Relaxed structures: I4/mmm SrGa4(103) on Pnma Cs2S(101)

4 cells of SrGa4(103) on 2 of Cs2S(101), with [33-1] along [010]; the film is strained by −0.4% and −3.5% in the plane and +1.9% along its normal. The learned potential PET-MAD placed the film on the substrate, for up to three pairs of terminations. DFT then relaxed up to 6 Å on each side of the interface, with the rest of the substrate held and the rest of the film rigid, and the same atoms of each slab alone.

The interface (48 Cs, 80 Ga, 24 S and 20 Sr atoms), relaxed in r2SCAN+rVV10:
172
Lattice="10.7079 0 0 0 13.4236 0 0 0 48" pbc="T T F"
Cs 4.005 7.975 6.866
Cs 9.359 7.975 6.866
Cs 1.339 12.858 8.244
Cs 6.693 12.858 8.244
S 4.015 10.863 8.387
S 9.369 10.863 8.387
Cs 4.006 2.938 9.21
Cs 9.36 2.938 9.21
S 4.016 6.246 9.594
S 9.37 6.246 9.594
Cs 1.337 8.977 9.654
Cs 6.691 8.977 9.654
S 1.331 1.756 11.165
S 6.685 1.756 11.165
Cs 4.018 12.289 11.459
Cs 9.372 12.289 11.459
Cs 1.339 5.295 11.604
Cs 6.693 5.295 11.604
Cs 4.02 8.243 12.34
Cs 9.374 8.243 12.34
S 1.339 10.292 12.802
S 6.692 10.292 12.802
Cs 4.016 2.684 13.269
Cs 9.369 2.684 13.269
Cs 1.339 13.346 14.26
Cs 6.692 13.346 14.26
S 4.016 5.737 14.727
S 9.369 5.737 14.727
Cs 1.339 7.811 15.217
Cs 6.692 7.811 15.217
Cs 4.016 10.779 15.729
Cs 9.369 10.779 15.729
Cs 1.339 3.79 16.07
Cs 6.692 3.79 16.07
S 4.016 0.825 16.19
S 9.369 0.825 16.19
S 1.339 9.861 17.91
S 6.692 9.861 17.91
Cs 4.016 6.896 18.03
Cs 9.369 6.896 18.03
Cs 1.339 13.331 18.37
Cs 6.692 13.331 18.37
Cs 4.016 2.875 18.883
Cs 9.369 2.875 18.883
S 1.339 4.949 19.373
S 6.692 4.949 19.373
Cs 4.016 10.764 19.84
Cs 9.369 10.764 19.84
Cs 1.339 8.003 20.831
Cs 6.692 8.003 20.831
S 3.856 0.267 21.318
S 9.316 0.458 21.391
Cs 1.334 2.462 21.75
Cs 9.431 5.521 21.938
Cs 6.415 2.385 22.072
Cs 3.982 5.514 22.17
Cs 6.826 11.951 22.393
S 4.023 9.012 22.65
Cs 1.059 11.724 22.69
S 9.358 9.106 22.974
S 6.907 5.148 24.035
S 1.253 4.623 24.293
Cs 4.197 11.727 24.767
Cs 8.87 2.463 24.898
Cs 1.763 8.166 24.921
Cs 6.226 8.19 25.13
S 6.064 0.797 25.614
Cs 1.83 1.381 25.693
Cs 9.424 6.345 25.71
Cs 8.853 11.506 25.695
Cs 4.424 4.039 25.803
S 1.466 11.422 26.484
Sr 5.955 0.458 28.396
Ga 1.052 4.032 28.411
Ga 3.749 7.289 28.389
Ga 6.39 10.587 28.398
Ga 0.597 12.389 28.429
Ga 9.338 0.631 28.483
Ga 8.498 9.134 28.625
Ga 5.817 5.84 28.708
Ga 3.086 2.524 28.798
Sr 3.124 10.454 28.889
Sr 8.573 3.693 29.265
Sr 0.542 7.082 29.294
Ga 2.578 0.198 29.576
Ga 5.273 3.524 29.6
Ga 7.946 6.869 29.588
Ga 10.523 10.26 29.636
Ga 3.184 5.091 29.936
Ga 5.837 8.427 29.92
Ga 8.426 11.788 29.877
Ga 0.569 1.803 29.991
Ga 8.686 0.911 31.1
Ga 3.345 7.697 31.124
Ga 5.989 11.048 31.093
Ga 0.665 4.291 31.166
Ga 3.948 12.584 31.42
Ga 6.578 2.415 31.465
Ga 9.268 5.846 31.534
Ga 1.241 9.245 31.503
Sr 0.565 12.433 31.944
Sr 3.262 2.323 32.103
Sr 5.93 5.686 32.088
Sr 8.588 9.058 32.065
Ga 10.594 2.177 32.511
Ga 2.578 5.552 32.479
Ga 5.268 8.912 32.473
Ga 7.928 12.249 32.472
Ga 5.864 0.317 32.75
Ga 3.212 10.444 32.716
Ga 8.534 3.682 32.752
Ga 0.531 7.07 32.765
Ga 5.967 3 34.089
Ga 8.644 6.356 34.089
Ga 0.614 9.711 34.089
Ga 3.29 13.067 34.089
Ga 1.224 1.167 34.388
Ga 3.901 4.523 34.388
Ga 6.578 7.879 34.388
Ga 9.255 11.235 34.388
Sr 8.605 0.993 34.836
Sr 0.574 4.349 34.836
Sr 3.251 7.705 34.836
Sr 5.928 11.061 34.836
Ga 5.279 0.824 35.283
Ga 7.956 4.18 35.283
Ga 10.633 7.535 35.283
Ga 2.602 10.891 35.283
Ga 3.215 2.345 35.58
Ga 5.892 5.701 35.58
Ga 8.569 9.057 35.58
Ga 0.538 12.413 35.58
Ga 0.57 1.689 36.911
Ga 3.247 5.045 36.911
Ga 5.924 8.401 36.911
Ga 8.601 11.757 36.911
Ga 9.22 3.189 37.172
Ga 1.19 6.545 37.172
Ga 3.866 9.901 37.172
Ga 6.543 13.257 37.172
Sr 5.901 3.026 37.587
Sr 8.578 6.382 37.587
Sr 0.547 9.738 37.587
Sr 3.224 13.093 37.587
Ga 2.551 2.872 38.127
Ga 5.228 6.228 38.127
Ga 7.905 9.584 38.127
Ga 10.582 12.94 38.127
Ga 8.471 1.059 38.469
Ga 0.44 4.415 38.469
Ga 3.117 7.771 38.469
Ga 5.794 11.127 38.469
Ga 5.935 0.315 39.715
Ga 8.612 3.671 39.715
Ga 0.581 7.027 39.715
Ga 3.258 10.383 39.715
Ga 3.856 1.862 40.078
Ga 6.533 5.218 40.078
Ga 9.21 8.573 40.078
Ga 1.179 11.929 40.078
Sr 0.535 1.673 40.55
Sr 3.213 5.029 40.55
Sr 5.889 8.385 40.55
Sr 8.566 11.741 40.55
Ga 5.964 2.938 40.998
Ga 8.641 6.294 40.998
Ga 0.61 9.65 40.998
Ga 3.287 13.006 40.998
Ga 7.988 1.448 41.188
Ga 10.665 4.804 41.188
Ga 2.634 8.16 41.188
Ga 5.311 11.516 41.188

The strained slab of I4/mmm SrGa4(103) alone (80 Ga and 20 Sr atoms), relaxed in r2SCAN+rVV10:
100
Lattice="10.7079 0 0 0 13.4236 0 0 0 25.92" pbc="T T F"
Ga 9.03 0.646 6.53
Ga 1 4.002 6.53
Ga 3.676 7.358 6.53
Ga 6.354 10.714 6.53
Ga 3.027 2.527 6.795
Ga 5.704 5.883 6.795
Ga 8.381 9.239 6.795
Ga 0.35 12.595 6.795
Sr 5.815 0.401 7.216
Sr 8.492 3.757 7.217
Sr 0.461 7.113 7.217
Sr 3.138 10.469 7.216
Ga 2.506 0.208 7.68
Ga 5.183 3.564 7.68
Ga 7.86 6.92 7.68
Ga 10.537 10.276 7.68
Ga 0.421 1.761 8.059
Ga 3.098 5.117 8.059
Ga 5.774 8.473 8.059
Ga 8.452 11.829 8.059
Ga 8.637 0.982 9.261
Ga 0.606 4.338 9.261
Ga 3.283 7.694 9.261
Ga 5.96 11.05 9.261
Ga 6.533 2.531 9.607
Ga 9.21 5.887 9.607
Ga 1.179 9.243 9.607
Ga 3.856 12.599 9.607
Sr 3.184 2.376 10.197
Sr 5.861 5.732 10.197
Sr 8.538 9.088 10.197
Sr 0.507 12.444 10.197
Ga 10.554 2.228 10.615
Ga 2.523 5.584 10.615
Ga 5.2 8.94 10.615
Ga 7.877 12.296 10.615
Ga 5.816 0.378 10.867
Ga 8.493 3.734 10.867
Ga 0.462 7.09 10.867
Ga 3.139 10.446 10.867
Ga 5.893 3.045 12.216
Ga 8.57 6.401 12.216
Ga 0.539 9.757 12.216
Ga 3.216 13.113 12.216
Ga 1.149 1.212 12.516
Ga 3.826 4.568 12.516
Ga 6.503 7.924 12.516
Ga 9.18 11.28 12.516
Sr 8.53 1.038 12.964
Sr 0.499 4.394 12.964
Sr 3.176 7.75 12.964
Sr 5.853 11.106 12.964
Ga 5.205 0.869 13.41
Ga 7.882 4.225 13.41
Ga 10.559 7.581 13.41
Ga 2.528 10.937 13.41
Ga 3.14 2.391 13.707
Ga 5.817 5.747 13.707
Ga 8.494 9.102 13.707
Ga 0.463 12.458 13.707
Ga 0.495 1.734 15.039
Ga 3.172 5.09 15.039
Ga 5.849 8.446 15.039
Ga 8.527 11.802 15.039
Ga 9.146 3.235 15.3
Ga 1.115 6.591 15.3
Ga 3.792 9.947 15.3
Ga 6.469 13.302 15.3
Sr 5.826 3.071 15.715
Sr 8.503 6.427 15.715
Sr 0.472 9.783 15.715
Sr 3.149 13.139 15.715
Ga 2.477 2.917 16.255
Ga 5.154 6.273 16.255
Ga 7.831 9.629 16.255
Ga 10.508 12.985 16.255
Ga 8.396 1.104 16.597
Ga 0.365 4.46 16.597
Ga 3.042 7.816 16.597
Ga 5.719 11.172 16.597
Ga 5.86 0.36 17.843
Ga 8.537 3.716 17.843
Ga 0.506 7.072 17.843
Ga 3.183 10.428 17.843
Ga 3.781 1.907 18.206
Ga 6.458 5.263 18.206
Ga 9.136 8.619 18.206
Ga 1.105 11.975 18.206
Sr 0.461 1.719 18.678
Sr 3.138 5.075 18.678
Sr 5.815 8.431 18.678
Sr 8.492 11.786 18.678
Ga 5.889 2.983 19.125
Ga 8.566 6.339 19.125
Ga 0.535 9.695 19.125
Ga 3.212 13.051 19.125
Ga 7.913 1.494 19.316
Ga 10.591 4.849 19.316
Ga 2.56 8.205 19.316
Ga 5.237 11.561 19.316

The interface (48 Cs, 80 Ga, 24 S and 20 Sr atoms), relaxed in r2SCAN+rVV10:
172
Lattice="10.7079 0 0 0 13.4236 0 0 0 50.4" pbc="T T F"
Cs 3.983 7.417 7.124
Cs 9.337 7.417 7.124
S 1.305 6.746 9.007
S 6.659 6.746 9.007
Cs 4.017 3.935 9.312
Cs 9.371 3.935 9.312
Cs 4.015 13.295 10.052
Cs 9.369 13.295 10.052
S 1.328 2.057 10.668
S 6.682 2.057 10.668
Cs 4.008 8.142 11.069
Cs 9.362 8.142 11.069
Cs 1.34 5.18 12.099
Cs 6.694 5.18 12.099
S 4.013 11.073 12.665
S 9.367 11.073 12.665
Cs 1.338 13.075 13.079
Cs 6.692 13.075 13.079
Cs 4.019 2.621 13.593
Cs 9.373 2.621 13.593
Cs 1.339 9.133 13.907
Cs 6.692 9.133 13.907
S 4.016 6.168 14.027
S 9.369 6.168 14.027
S 1.339 1.781 15.746
S 6.692 1.781 15.746
Cs 4.016 12.239 15.867
Cs 9.369 12.239 15.867
Cs 1.339 5.251 16.207
Cs 6.692 5.251 16.207
Cs 4.016 8.218 16.719
Cs 9.369 8.218 16.719
S 1.339 10.292 17.21
S 6.692 10.292 17.21
Cs 4.016 2.684 17.676
Cs 9.369 2.684 17.676
Cs 1.339 13.346 18.668
Cs 6.692 13.346 18.668
S 4.016 5.737 19.134
S 9.369 5.737 19.134
Cs 1.339 7.811 19.625
Cs 6.692 7.811 19.625
Cs 4.016 10.779 20.137
Cs 9.369 10.779 20.137
Cs 1.339 3.79 20.477
Cs 6.692 3.79 20.477
S 4.016 0.825 20.598
S 9.369 0.825 20.598
S 1.339 9.861 22.317
S 6.692 9.861 22.317
Cs 4.043 6.582 22.373
Cs 9.274 6.749 22.734
Cs 6.486 13.323 22.725
Cs 1.49 13.371 22.675
Cs 4.014 2.857 23.42
Cs 9.286 2.62 23.818
S 1.25 4.689 23.865
S 6.695 4.738 23.994
Cs 9.435 10.877 24.181
Cs 3.999 10.622 24.356
Cs 1.548 7.868 24.838
Cs 6.285 7.859 25.144
S 3.725 0.213 25.445
S 9.331 8.301 26.374
Cs 1.52 2.457 26.628
S 9.268 0.622 27.212
Cs 5.969 1.782 27.212
Cs 7.766 5.402 27.403
S 3.738 8.669 27.527
Cs 7.511 10.834 27.561
Cs 1.79 11.736 27.589
Cs 0.979 6.566 27.96
Sr 9.414 1.044 30.001
Sr 4.154 8.014 30.198
Ga 4.573 4.704 30.407
Ga 7.45 8.12 30.441
Ga 2.039 1.358 30.451
Ga 9.929 11.315 30.558
Ga 6.637 3.251 30.706
Ga 1.288 9.878 30.734
Ga 4.05 13.245 30.683
Ga 9.37 6.54 30.815
Sr 1.444 4.398 31.341
Sr 6.777 11.145 31.368
Ga 8.845 4.174 31.548
Ga 6.216 0.89 31.55
Ga 0.853 7.567 31.648
Ga 3.436 10.967 31.62
Ga 6.729 5.833 31.889
Ga 1.344 12.545 31.937
Ga 4.113 2.438 31.957
Ga 9.461 9.111 32.046
Ga 4.279 5.048 33.148
Ga 1.562 1.633 33.173
Ga 6.913 8.346 33.175
Ga 9.614 11.759 33.217
Ga 10.158 3.112 33.471
Ga 2.216 6.581 33.53
Ga 4.788 9.844 33.483
Ga 7.558 13.318 33.505
Sr 6.864 3.038 34.093
Sr 9.542 6.376 34.132
Sr 1.498 9.753 34.109
Sr 4.179 13.108 34.096
Ga 3.515 2.887 34.51
Ga 6.204 6.237 34.514
Ga 8.852 9.602 34.549
Ga 0.843 12.959 34.536
Ga 9.486 1.036 34.797
Ga 1.435 4.39 34.769
Ga 4.144 7.744 34.795
Ga 6.779 11.12 34.767
Ga 6.906 0.339 36.13
Ga 9.583 3.695 36.13
Ga 1.552 7.051 36.13
Ga 4.229 10.407 36.13
Ga 4.839 1.863 36.429
Ga 7.516 5.218 36.429
Ga 10.193 8.574 36.429
Ga 2.162 11.93 36.429
Sr 1.513 1.689 36.878
Sr 4.19 5.045 36.878
Sr 6.867 8.4 36.878
Sr 9.544 11.756 36.878
Ga 8.895 1.519 37.324
Ga 0.864 4.875 37.324
Ga 3.541 8.231 37.324
Ga 6.218 11.587 37.324
Ga 6.83 3.041 37.621
Ga 9.507 6.397 37.621
Ga 1.476 9.753 37.621
Ga 4.153 13.109 37.621
Ga 4.186 2.385 38.953
Ga 6.863 5.741 38.953
Ga 9.54 9.097 38.953
Ga 1.509 12.452 38.953
Ga 10.159 0.529 39.213
Ga 2.128 3.885 39.213
Ga 4.805 7.241 39.213
Ga 7.482 10.597 39.213
Sr 6.84 0.365 39.629
Sr 9.517 3.721 39.629
Sr 1.486 7.077 39.629
Sr 4.162 10.433 39.629
Ga 3.49 0.211 40.169
Ga 6.167 3.567 40.169
Ga 8.844 6.923 40.169
Ga 0.813 10.279 40.169
Ga 1.379 1.755 40.51
Ga 4.056 5.111 40.51
Ga 6.732 8.466 40.51
Ga 9.409 11.822 40.51
Ga 9.55 1.011 41.756
Ga 1.519 4.367 41.756
Ga 4.196 7.723 41.756
Ga 6.873 11.079 41.756
Ga 7.472 2.557 42.12
Ga 10.149 5.913 42.12
Ga 2.118 9.269 42.12
Ga 4.795 12.625 42.12
Sr 4.151 2.369 42.591
Sr 6.828 5.725 42.591
Sr 9.505 9.081 42.591
Sr 1.474 12.437 42.591
Ga 6.902 0.278 43.039
Ga 9.579 3.634 43.039
Ga 1.548 6.989 43.039
Ga 4.225 10.345 43.039
Ga 0.896 2.144 43.229
Ga 3.573 5.5 43.229
Ga 6.25 8.856 43.229
Ga 8.927 12.212 43.229
